Relaxed structures from a DFT study of Si(nPr)(OMe)3 adsorbed on 4H-SiC(0001), with one OH on each top Si atom

They can include metastable forms and reference structures, such as a clean host or a free molecule. Learned potentials proposed many of the starting structures, and made any amorphous part.

A slab (C94H60O25Si89), relaxed in r2SCAN+rVV10 with the first 66 atoms held:
268
Lattice="14.0911 0 0 -4.026 12.7843 0 0 0 35" pbc="T T F"
H 0 0 5
H 3.02 0.581 5
H 6.039 1.162 5
H 9.059 1.743 5
H 12.078 2.324 5
H 1.007 2.905 5
H 4.026 3.486 5
H 7.046 4.067 5
H 10.065 4.649 5
H -1.006 5.23 5
H 2.013 5.811 5
H 5.033 6.392 5
H 8.052 6.973 5
H 11.072 7.554 5
H 0 8.135 5
H 3.02 8.716 5
H 6.039 9.297 5
H 9.059 9.879 5
H -2.013 10.46 5
H 1.007 11.041 5
H 4.026 11.622 5
H 7.046 12.203 5
C 0 0 6.098
C 3.019 0.581 6.098
C 6.039 1.162 6.098
C 9.059 1.743 6.098
C 12.078 2.324 6.098
C 1.006 2.906 6.098
C 4.026 3.487 6.098
C 7.045 4.068 6.098
C 10.065 4.649 6.098
C -1.006 5.23 6.098
C 2.013 5.811 6.098
C 5.032 6.392 6.098
C 8.052 6.973 6.098
C 11.072 7.554 6.098
C 0 8.136 6.098
C 3.019 8.717 6.098
C 6.039 9.298 6.098
C 9.059 9.879 6.098
C -2.013 10.46 6.098
C 1.006 11.041 6.098
C 4.026 11.622 6.098
C 7.045 12.203 6.098
Si 9.394 0 6.729
Si 12.414 0.581 6.729
Si 1.342 1.162 6.729
Si 4.362 1.743 6.729
Si 7.381 2.324 6.729
Si 10.4 2.906 6.729
Si -0.671 3.487 6.729
Si 2.349 4.068 6.729
Si 5.368 4.649 6.729
Si 8.387 5.23 6.729
Si 11.407 5.811 6.729
Si 0.336 6.392 6.729
Si 3.355 6.973 6.729
Si 6.375 7.554 6.729
Si 9.394 8.136 6.729
Si -1.677 8.717 6.729
Si 1.342 9.298 6.729
Si 4.362 9.879 6.729
Si 7.381 10.46 6.729
Si 10.4 11.041 6.729
Si -0.671 11.622 6.729
Si 2.349 12.203 6.729
C 9.395 -0.001 8.617
C 12.413 0.582 8.617
C 1.343 1.161 8.617
C 4.361 1.745 8.617
C 7.382 2.324 8.617
C 10.4 2.906 8.617
C -0.67 3.486 8.616
C 2.348 4.069 8.617
C 5.369 4.648 8.617
C 8.387 5.231 8.617
C 11.408 5.811 8.616
C 0.335 6.393 8.617
C 3.356 6.973 8.617
C 6.374 7.555 8.617
C 9.395 8.135 8.617
C -1.678 8.718 8.617
C 1.343 9.297 8.617
C 4.361 9.88 8.617
C 7.382 10.459 8.617
C 10.4 11.042 8.617
C -0.671 11.622 8.617
C 2.348 12.204 8.617
Si -0.001 0.001 9.246
Si 3.02 0.58 9.246
Si 6.038 1.163 9.245
Si 9.06 1.742 9.245
Si 12.077 2.325 9.245
Si 1.007 2.904 9.245
Si 4.024 3.488 9.246
Si 7.046 4.066 9.245
Si 10.064 4.65 9.245
Si -1.006 5.229 9.245
Si 2.012 5.812 9.247
Si 5.033 6.391 9.246
Si 8.051 6.974 9.245
Si 11.072 7.553 9.245
Si 0 8.136 9.247
Si 3.02 8.715 9.246
Si 6.038 9.299 9.245
Si 9.06 9.878 9.245
Si -2.014 10.461 9.246
Si 1.007 11.04 9.246
Si 4.025 11.623 9.245
Si 7.047 12.202 9.245
C -0.002 0.002 11.129
C 3.022 0.578 11.129
C 6.037 1.166 11.127
C 9.062 1.74 11.128
C 12.076 2.327 11.128
C 1.01 2.901 11.128
C 4.023 3.491 11.131
C 7.049 4.064 11.129
C 10.063 4.652 11.127
C -1.004 5.226 11.126
C 2.011 5.814 11.13
C 5.035 6.388 11.13
C 8.05 6.976 11.128
C 11.075 7.551 11.127
C -0.001 8.138 11.13
C 3.022 8.713 11.13
C 6.037 9.3 11.128
C 9.063 9.875 11.128
C -2.014 10.462 11.13
C 1.009 11.038 11.128
C 4.024 11.625 11.127
C 7.049 12.2 11.128
Si 7.713 0.585 11.762
Si 10.741 1.157 11.763
Si -0.339 1.747 11.763
Si 2.688 2.32 11.765
Si 5.7 2.91 11.763
Si 8.727 3.482 11.763
Si 11.739 4.072 11.762
Si 0.674 4.643 11.763
Si 3.685 5.235 11.769
Si 6.714 5.806 11.763
Si 9.726 6.396 11.762
Si -1.338 6.968 11.762
Si 1.674 7.557 11.769
Si 4.701 8.13 11.763
Si 7.714 8.72 11.761
Si 10.741 9.292 11.764
Si -0.338 9.882 11.767
Si 2.688 10.456 11.762
Si 5.7 11.045 11.762
Si 8.728 11.617 11.764
Si -2.352 12.207 11.766
Si 0.675 12.78 11.763
C 0.677 4.632 13.649
C 7.703 0.59 13.653
C 10.743 1.145 13.655
C -0.35 1.75 13.654
C 2.691 2.31 13.658
C 5.69 2.914 13.655
C 8.73 3.47 13.655
C 11.727 4.075 13.652
C 3.675 5.24 13.664
C 6.716 5.795 13.656
C 9.715 6.4 13.654
C -1.335 6.956 13.65
C 1.666 7.561 13.663
C 4.705 8.12 13.653
C 7.704 8.724 13.652
C 10.744 9.28 13.657
C -0.347 9.885 13.661
C 2.691 10.447 13.651
C 5.69 11.049 13.655
C 8.73 11.605 13.656
C -2.362 12.21 13.659
C 0.677 12.771 13.652
Si 14.071 0.005 14.265
Si 3.024 0.559 14.266
Si 6.018 1.168 14.261
Si 9.063 1.721 14.262
Si 12.057 2.33 14.262
Si 1.008 2.884 14.262
Si 4.006 3.493 14.267
Si 7.05 4.045 14.263
Si 10.045 4.654 14.262
Si -1.003 5.206 14.261
Si 1.988 5.816 14.28
Si 5.036 6.372 14.265
Si 8.032 6.979 14.262
Si 11.078 7.529 14.262
Si -0.019 8.139 14.269
Si 3.024 8.699 14.261
Si 6.021 9.303 14.258
Si 9.064 9.855 14.263
Si -2.031 10.463 14.27
Si 1.011 11.022 14.266
Si 4.005 11.629 14.262
Si 7.05 12.18 14.264
O 3.001 0.439 15.915
O 5.898 1.159 15.912
O 9.036 1.598 15.913
O 11.929 2.324 15.912
O 0.978 2.75 15.911
O 3.898 3.486 15.919
O 7.026 3.926 15.914
O 9.919 4.648 15.912
O -1.022 5.074 15.911
O 1.82 5.725 15.913
O 5.025 6.258 15.918
O 7.908 6.973 15.913
O 11.063 7.402 15.913
O -0.172 8.066 15.905
O 3.01 8.607 15.905
O 5.907 9.286 15.908
O 9.037 9.729 15.914
O -2.165 10.446 15.918
O 0.979 10.924 15.91
O 3.891 11.636 15.913
O 7.025 12.057 15.914
O 9.913 12.781 15.914
H 3.853 0.668 16.319
H 0.218 0.796 16.321
H 9.885 1.837 16.318
H 6.254 1.966 16.316
H 1.817 3.013 16.32
H 12.293 3.128 16.315
H 7.877 4.162 16.316
H 4.275 4.288 16.313
H -0.154 5.289 16.292
H 10.281 5.453 16.315
H 5.887 6.486 16.304
H -2.16 7.614 16.296
H 8.265 7.781 16.315
H 3.876 8.786 16.3
H 9.884 9.977 16.317
H 6.283 10.079 16.323
H -1.755 11.219 16.337
H 1.809 11.199 16.327
H 7.872 12.303 16.319
H 4.237 12.456 16.302
H 2.134 6.435 16.505
H 0.282 8.726 16.455
H 3.051 10.167 17.974
H 5.465 10.998 18.115
O 2.373 6.91 18.335
H 4.904 8.522 18.257
H 2.879 4.931 18.35
H -0.677 7.136 18.386
H -1.491 8.716 18.405
O 0.544 8.818 18.55
H 4.234 6.043 18.63
C 3.181 5.853 18.849
C -0.676 8.133 18.834
C 3.2 9.669 18.936
H 6.673 10.067 19.013
C 5.633 10.399 19.014
Si 1.983 8.291 19.123
C 4.664 9.224 19.063
H 2.976 10.425 19.7
H 3.041 5.745 19.926
H -0.827 8.04 19.913
H 5.49 11.058 19.874
H 4.808 8.668 19.997
O 1.847 7.826 20.692
H 0.817 9.477 21.452
C 1.587 8.751 21.735
H 2.495 9.297 22.009
H 1.238 8.196 22.606

A slab (C94H60O25Si89), relaxed in r2SCAN+rVV10 with the first 66 atoms held:
268
Lattice="14.0911 0 0 -4.026 12.7843 0 0 0 35" pbc="T T F"
H 0 0 5
H 3.02 0.581 5
H 6.039 1.162 5
H 9.059 1.743 5
H 12.078 2.324 5
H 1.007 2.905 5
H 4.026 3.486 5
H 7.046 4.067 5
H 10.065 4.649 5
H -1.006 5.23 5
H 2.013 5.811 5
H 5.033 6.392 5
H 8.052 6.973 5
H 11.072 7.554 5
H 0 8.135 5
H 3.02 8.716 5
H 6.039 9.297 5
H 9.059 9.879 5
H -2.013 10.46 5
H 1.007 11.041 5
H 4.026 11.622 5
H 7.046 12.203 5
C 0 0 6.098
C 3.019 0.581 6.098
C 6.039 1.162 6.098
C 9.059 1.743 6.098
C 12.078 2.324 6.098
C 1.006 2.906 6.098
C 4.026 3.487 6.098
C 7.045 4.068 6.098
C 10.065 4.649 6.098
C -1.006 5.23 6.098
C 2.013 5.811 6.098
C 5.032 6.392 6.098
C 8.052 6.973 6.098
C 11.072 7.554 6.098
C 0 8.136 6.098
C 3.019 8.717 6.098
C 6.039 9.298 6.098
C 9.059 9.879 6.098
C -2.013 10.46 6.098
C 1.006 11.041 6.098
C 4.026 11.622 6.098
C 7.045 12.203 6.098
Si 9.394 0 6.729
Si 12.414 0.581 6.729
Si 1.342 1.162 6.729
Si 4.362 1.743 6.729
Si 7.381 2.324 6.729
Si 10.4 2.906 6.729
Si -0.671 3.487 6.729
Si 2.349 4.068 6.729
Si 5.368 4.649 6.729
Si 8.387 5.23 6.729
Si 11.407 5.811 6.729
Si 0.336 6.392 6.729
Si 3.355 6.973 6.729
Si 6.375 7.554 6.729
Si 9.394 8.136 6.729
Si -1.677 8.717 6.729
Si 1.342 9.298 6.729
Si 4.362 9.879 6.729
Si 7.381 10.46 6.729
Si 10.4 11.041 6.729
Si -0.671 11.622 6.729
Si 2.349 12.203 6.729
C 9.394 -0.001 8.617
C 12.413 0.582 8.616
C 1.343 1.161 8.617
C 4.361 1.744 8.617
C 7.381 2.323 8.617
C 10.4 2.906 8.617
C -0.67 3.486 8.617
C 2.348 4.068 8.617
C 5.369 4.648 8.617
C 8.387 5.23 8.617
C 11.408 5.81 8.617
C 0.335 6.393 8.617
C 3.356 6.973 8.617
C 6.374 7.555 8.617
C 9.395 8.135 8.616
C -1.678 8.717 8.616
C 1.343 9.297 8.617
C 4.361 9.88 8.617
C 7.381 10.459 8.616
C 10.4 11.042 8.616
C -0.67 11.621 8.617
C 2.348 12.204 8.617
Si -0.001 0.001 9.244
Si 3.021 0.58 9.246
Si 6.038 1.163 9.247
Si 9.059 1.742 9.245
Si 12.077 2.325 9.245
Si 1.008 2.904 9.246
Si 4.025 3.487 9.246
Si 7.046 4.066 9.246
Si 10.064 4.649 9.245
Si -1.006 5.228 9.245
Si 2.012 5.812 9.245
Si 5.033 6.391 9.246
Si 8.051 6.974 9.245
Si 11.072 7.553 9.244
Si -0.001 8.136 9.245
Si 3.02 8.716 9.246
Si 6.038 9.298 9.245
Si 9.059 9.877 9.244
Si -2.014 10.46 9.244
Si 1.008 11.04 9.247
Si 4.024 11.623 9.246
Si 7.046 12.202 9.245
C 14.088 0.003 11.127
C 3.024 0.578 11.129
C 6.036 1.164 11.131
C 9.062 1.74 11.128
C 12.077 2.327 11.129
C 1.011 2.902 11.13
C 4.024 3.489 11.13
C 7.049 4.064 11.129
C 10.063 4.651 11.129
C -1.003 5.226 11.128
C 2.011 5.814 11.129
C 5.036 6.389 11.129
C 8.05 6.976 11.128
C 11.075 7.55 11.127
C -0.002 8.138 11.127
C 3.023 8.714 11.13
C 6.037 9.299 11.128
C 9.061 9.875 11.127
C -2.015 10.461 11.126
C 1.01 11.038 11.131
C 4.024 11.624 11.129
C 7.049 12.2 11.127
Si 7.714 0.585 11.764
Si 10.74 1.157 11.763
Si -0.338 1.747 11.764
Si 2.689 2.318 11.767
Si 5.7 2.909 11.765
Si 8.727 3.481 11.764
Si 11.739 4.071 11.763
Si 0.675 4.644 11.763
Si 3.687 5.234 11.764
Si 6.714 5.806 11.764
Si 9.726 6.396 11.763
Si -1.338 6.968 11.762
Si 1.674 7.558 11.764
Si 4.701 8.131 11.765
Si 7.713 8.72 11.763
Si 10.74 9.291 11.76
Si -0.338 9.882 11.763
Si 2.687 10.456 11.769
Si 5.701 11.044 11.762
Si 8.727 11.617 11.761
Si -2.352 12.207 11.76
Si 0.674 12.778 11.771
C 10.741 9.279 13.65
C -2.363 12.21 13.645
C 7.704 0.589 13.653
C 10.743 1.146 13.655
C -0.348 1.751 13.657
C 2.692 2.307 13.662
C 5.69 2.914 13.656
C 8.73 3.47 13.657
C 11.729 4.075 13.656
C 0.677 4.633 13.655
C 3.676 5.238 13.656
C 6.717 5.796 13.655
C 9.715 6.4 13.656
C -1.336 6.957 13.653
C 1.663 7.562 13.655
C 4.703 8.12 13.658
C 7.702 8.724 13.654
C -0.348 9.886 13.653
C 2.689 10.445 13.664
C 5.692 11.048 13.65
C 8.73 11.605 13.653
C 0.677 12.769 13.667
Si 14.072 0.003 14.26
Si 3.019 0.555 14.276
Si 6.022 1.169 14.269
Si 9.062 1.72 14.265
Si 12.058 2.33 14.264
Si 1.01 2.885 14.265
Si 4.007 3.492 14.264
Si 7.049 4.046 14.265
Si 10.044 4.655 14.264
Si -1.003 5.208 14.262
Si 1.992 5.817 14.263
Si 5.036 6.37 14.264
Si 8.031 6.98 14.264
Si 11.075 7.532 14.262
Si -0.022 8.141 14.261
Si 3.021 8.695 14.268
Si 6.018 9.305 14.264
Si 9.062 9.856 14.261
Si -2.036 10.465 14.251
Si 1.008 11.02 14.28
Si 4.009 11.628 14.264
Si 7.05 12.179 14.261
O 2.897 0.405 15.91
O 5.92 1.162 15.91
O 9.047 1.603 15.916
O 11.933 2.325 15.914
O 0.982 2.777 15.918
O 3.888 3.494 15.916
O 7.022 3.932 15.915
O 9.921 4.649 15.914
O -1.03 5.089 15.913
O 1.868 5.809 15.914
O 5.009 6.241 15.914
O 7.907 6.974 15.914
O 11.057 7.415 15.913
O -0.149 8.13 15.912
O 2.981 8.559 15.915
O 5.897 9.3 15.913
O 9.033 9.734 15.911
O -2.175 10.475 15.898
O 0.918 10.873 15.918
O 3.919 11.624 15.909
O 7.028 12.06 15.912
O 9.913 12.781 15.912
H 0.22 0.798 16.312
H 9.9 1.842 16.311
H 6.195 1.996 16.32
H 1.825 3.044 16.317
H 12.287 3.134 16.317
H 7.87 4.168 16.322
H 4.254 4.304 16.307
H -0.183 5.334 16.318
H 10.278 5.456 16.319
H 5.854 6.487 16.322
H 2.229 6.615 16.317
H -2.176 7.636 16.31
H 8.261 7.781 16.318
H 0.242 8.924 16.312
H 3.8 8.853 16.342
H 9.875 9.987 16.322
H 6.254 10.108 16.314
H -1.844 11.309 16.273
H 7.88 12.298 16.311
H 4.281 12.433 16.301
H 3.618 0.689 16.502
H 1.633 11.23 16.472
H -0.544 10.429 17.947
H 7.212 0.616 18.061
H -2.926 9.446 18.173
H -2.481 11.937 18.322
O 4.053 0.886 18.367
H 2.099 1.571 18.471
H 3.372 2.809 18.475
O 1.918 11.826 18.536
H 3.959 11.906 18.641
C 3.094 1.824 18.848
C 3.11 12.576 18.773
C -0.697 10.88 18.933
C -3.084 10.018 19.09
H 9.952 10.295 19.144
C -2.177 11.243 19.114
Si 0.474 12.297 19.14
H -0.416 10.104 19.658
H 7.15 0.195 19.79
H 3.076 1.841 19.939
H -2.866 9.357 19.931
H -2.32 11.786 20.055
O 0.606 12.746 20.712
H 1.759 11.162 21.436
C 0.936 11.82 21.735
H 0.072 11.202 21.997
H 1.244 12.383 22.617

A slab (C94H60O25Si89), relaxed in r2SCAN+rVV10 with the first 66 atoms held:
268
Lattice="14.0911 0 0 -4.026 12.7843 0 0 0 35" pbc="T T F"
H 0 0 5
H 3.02 0.581 5
H 6.039 1.162 5
H 9.059 1.743 5
H 12.078 2.324 5
H 1.007 2.905 5
H 4.026 3.486 5
H 7.046 4.067 5
H 10.065 4.649 5
H -1.006 5.23 5
H 2.013 5.811 5
H 5.033 6.392 5
H 8.052 6.973 5
H 11.072 7.554 5
H 0 8.135 5
H 3.02 8.716 5
H 6.039 9.297 5
H 9.059 9.879 5
H -2.013 10.46 5
H 1.007 11.041 5
H 4.026 11.622 5
H 7.046 12.203 5
C 0 0 6.098
C 3.019 0.581 6.098
C 6.039 1.162 6.098
C 9.059 1.743 6.098
C 12.078 2.324 6.098
C 1.006 2.906 6.098
C 4.026 3.487 6.098
C 7.045 4.068 6.098
C 10.065 4.649 6.098
C -1.006 5.23 6.098
C 2.013 5.811 6.098
C 5.032 6.392 6.098
C 8.052 6.973 6.098
C 11.072 7.554 6.098
C 0 8.136 6.098
C 3.019 8.717 6.098
C 6.039 9.298 6.098
C 9.059 9.879 6.098
C -2.013 10.46 6.098
C 1.006 11.041 6.098
C 4.026 11.622 6.098
C 7.045 12.203 6.098
Si 9.394 0 6.729
Si 12.414 0.581 6.729
Si 1.342 1.162 6.729
Si 4.362 1.743 6.729
Si 7.381 2.324 6.729
Si 10.4 2.906 6.729
Si -0.671 3.487 6.729
Si 2.349 4.068 6.729
Si 5.368 4.649 6.729
Si 8.387 5.23 6.729
Si 11.407 5.811 6.729
Si 0.336 6.392 6.729
Si 3.355 6.973 6.729
Si 6.375 7.554 6.729
Si 9.394 8.136 6.729
Si -1.677 8.717 6.729
Si 1.342 9.298 6.729
Si 4.362 9.879 6.729
Si 7.381 10.46 6.729
Si 10.4 11.041 6.729
Si -0.671 11.622 6.729
Si 2.349 12.203 6.729
C 9.395 -0.001 8.617
C 12.413 0.582 8.617
C 1.343 1.161 8.617
C 4.361 1.744 8.617
C 7.382 2.323 8.617
C 10.4 2.906 8.617
C -0.67 3.485 8.616
C 2.348 4.068 8.616
C 5.369 4.649 8.618
C 8.387 5.23 8.617
C 11.408 5.81 8.616
C 0.335 6.392 8.616
C 3.356 6.973 8.617
C 6.374 7.555 8.617
C 9.394 8.135 8.616
C -1.678 8.717 8.616
C 1.343 9.297 8.617
C 4.361 9.88 8.617
C 7.381 10.459 8.617
C 10.4 11.042 8.616
C -0.67 11.621 8.617
C 2.348 12.204 8.617
Si -0.001 0 9.246
Si 3.021 0.579 9.246
Si 6.038 1.162 9.247
Si 9.059 1.741 9.246
Si 12.077 2.325 9.245
Si 1.008 2.904 9.245
Si 4.025 3.487 9.246
Si 7.046 4.066 9.246
Si 10.064 4.649 9.245
Si -1.006 5.228 9.244
Si 2.012 5.811 9.245
Si 5.033 6.392 9.247
Si 8.051 6.973 9.245
Si 11.072 7.553 9.244
Si -0.001 8.136 9.244
Si 3.021 8.716 9.247
Si 6.037 9.298 9.247
Si 9.059 9.877 9.245
Si -2.014 10.461 9.245
Si 1.008 11.04 9.247
Si 4.025 11.622 9.247
Si 7.046 12.202 9.245
C -0.001 0.002 11.129
C 3.024 0.576 11.131
C 6.037 1.164 11.131
C 9.062 1.739 11.129
C 12.076 2.326 11.128
C 1.01 2.901 11.128
C 4.024 3.489 11.129
C 7.049 4.064 11.129
C 10.063 4.651 11.128
C -1.003 5.224 11.126
C 2.011 5.812 11.126
C 5.035 6.39 11.132
C 8.05 6.975 11.127
C 11.074 7.55 11.126
C -0.003 8.137 11.126
C 3.023 8.713 11.131
C 6.036 9.299 11.13
C 9.062 9.875 11.127
C -2.015 10.462 11.128
C 1.011 11.037 11.13
C 4.024 11.624 11.131
C 7.05 12.2 11.128
Si 7.714 0.584 11.766
Si 10.74 1.157 11.764
Si -0.339 1.746 11.763
Si 2.689 2.318 11.763
Si 5.7 2.909 11.764
Si 8.727 3.481 11.764
Si 11.739 4.071 11.763
Si 0.675 4.643 11.762
Si 3.687 5.234 11.764
Si 6.714 5.806 11.764
Si 9.725 6.396 11.762
Si -1.339 6.966 11.758
Si 1.674 7.557 11.761
Si 4.7 8.131 11.773
Si 7.714 8.719 11.762
Si 10.741 9.292 11.762
Si -0.339 9.882 11.762
Si 2.687 10.453 11.77
Si 5.701 11.044 11.764
Si 8.727 11.616 11.764
Si -2.351 12.206 11.764
Si 0.677 12.777 11.769
C -1.339 6.953 13.646
C 1.663 7.559 13.647
C 7.705 8.723 13.65
C 7.704 0.589 13.658
C 10.743 1.147 13.655
C -0.349 1.75 13.656
C 2.691 2.308 13.655
C 5.689 2.913 13.657
C 8.73 3.47 13.655
C 11.728 4.075 13.655
C 0.677 4.631 13.654
C 3.675 5.237 13.655
C 6.715 5.795 13.657
C 9.714 6.399 13.655
C 4.701 8.122 13.67
C 10.744 9.28 13.653
C -0.348 9.885 13.651
C 2.69 10.444 13.664
C 5.693 11.049 13.651
C 8.731 11.605 13.656
C -2.361 12.21 13.658
C 0.679 12.766 13.664
Si 14.071 0.004 14.264
Si 3.023 0.559 14.265
Si 6.021 1.167 14.266
Si 9.064 1.721 14.266
Si 12.058 2.33 14.263
Si 1.01 2.883 14.263
Si 4.005 3.493 14.263
Si 7.05 4.045 14.263
Si 10.044 4.655 14.263
Si -1.003 5.208 14.261
Si 1.99 5.818 14.26
Si 5.034 6.37 14.268
Si 8.03 6.98 14.262
Si 11.075 7.53 14.26
Si -0.024 8.137 14.251
Si 3.015 8.696 14.28
Si 6.024 9.307 14.271
Si 9.063 9.854 14.263
Si -2.031 10.462 14.262
Si 1.01 11.015 14.281
Si 4.011 11.627 14.265
Si 7.05 12.181 14.263
O 13.946 0.001 15.915
O 2.996 0.449 15.918
O 5.901 1.174 15.919
O 9.044 1.611 15.917
O 11.935 2.327 15.914
O 0.985 2.764 15.913
O 3.879 3.488 15.915
O 7.03 3.92 15.915
O 9.919 4.65 15.913
O -1.024 5.089 15.912
O 1.87 5.824 15.912
O 5.016 6.226 15.917
O 7.904 6.979 15.914
O 11.056 7.408 15.91
O -0.177 8.122 15.897
O 2.883 8.54 15.909
O 5.956 9.311 15.913
O 9.048 9.733 15.913
O -2.163 10.456 15.913
O 0.915 10.878 15.919
O 3.906 11.592 15.903
O 7.028 12.072 15.914
H 3.845 0.702 16.312
H 0.209 0.811 16.316
H 9.898 1.845 16.314
H 6.269 1.986 16.305
H 1.835 3.003 16.316
H 12.293 3.134 16.316
H 7.884 4.148 16.314
H 4.235 4.3 16.311
H -0.173 5.329 16.312
H 10.274 5.459 16.316
H 5.87 6.464 16.312
H 2.211 6.655 16.285
H -2.182 7.652 16.304
H 8.248 7.797 16.308
H 0.201 8.919 16.303
H 9.904 9.963 16.308
H 6.222 10.156 16.305
H -1.789 11.255 16.315
H 7.883 12.3 16.313
H 4.238 12.383 16.351
H 3.482 9.002 16.529
H 1.691 11.095 16.468
H 1.422 7.976 18.089
H 5.652 8.215 18.095
H 5.317 0.266 18.27
O 3.981 9.374 18.279
O 2.26 11.256 18.363
H 0.217 9.181 18.466
H -0.755 6.892 18.555
H 4.194 7.328 18.583
C 4.758 8.256 18.715
H 0.284 11.697 18.831
C 0.801 8.362 18.904
C 1.279 12.15 18.884
Si 2.943 10.11 19.317
C -0.142 7.265 19.378
H 5.594 11.277 19.709
H 0.419 6.422 19.787
H 5.046 8.36 19.766
H 4.439 12.62 19.836
H 1.496 12.421 19.922
C 1.699 8.93 20.012
H -0.809 7.631 20.162
C 4.81 11.718 20.331
H 2.228 8.116 20.523
O 3.754 10.789 20.56
H 1.096 9.42 20.784
H 5.233 11.991 21.297
